Relaxed structures from a DFT study of the gas-phase abstraction Pt(CH3)2(cod) + H → Pt(CH2)(CH3)(cod) + H2; cod: 1,5-cyclooctadiene

They can include metastable forms and fragments. Learned potentials proposed many of the starting structures.

The reactants' complex (10 C, 19 H and 1 Pt atoms, doublet), relaxed in ωB97X-D3(BJ):
30
pbc="F F F"
Pt 0.523 -0.324 -0.811
C 2.446 -1.01 -1.122
H 2.815 -0.779 -2.13
H 2.458 -2.107 -1
H 3.148 -0.576 -0.39
C 0.043 -1.262 -2.588
H -0.054 -2.346 -2.407
H 0.812 -1.114 -3.359
H -0.916 -0.89 -2.984
C -1.58 -0.623 -0.124
H -2.032 -1.3 -0.856
C -1.456 0.717 -0.492
H -1.797 0.985 -1.496
C -1.32 1.863 0.502
H -1.892 1.62 1.41
H -1.809 2.753 0.076
C 0.135 2.228 0.858
H 0.168 2.739 1.839
H 0.51 2.951 0.119
C 1.097 1.056 0.86
H 2.142 1.312 0.664
C 0.837 -0.195 1.416
H 1.697 -0.847 1.599
C -0.441 -0.531 2.175
H -0.191 -1.232 2.986
H -0.815 0.376 2.672
C -1.534 -1.16 1.294
H -1.356 -2.244 1.227
H -2.526 -1.04 1.77
H 0.889 0.98 -1.71
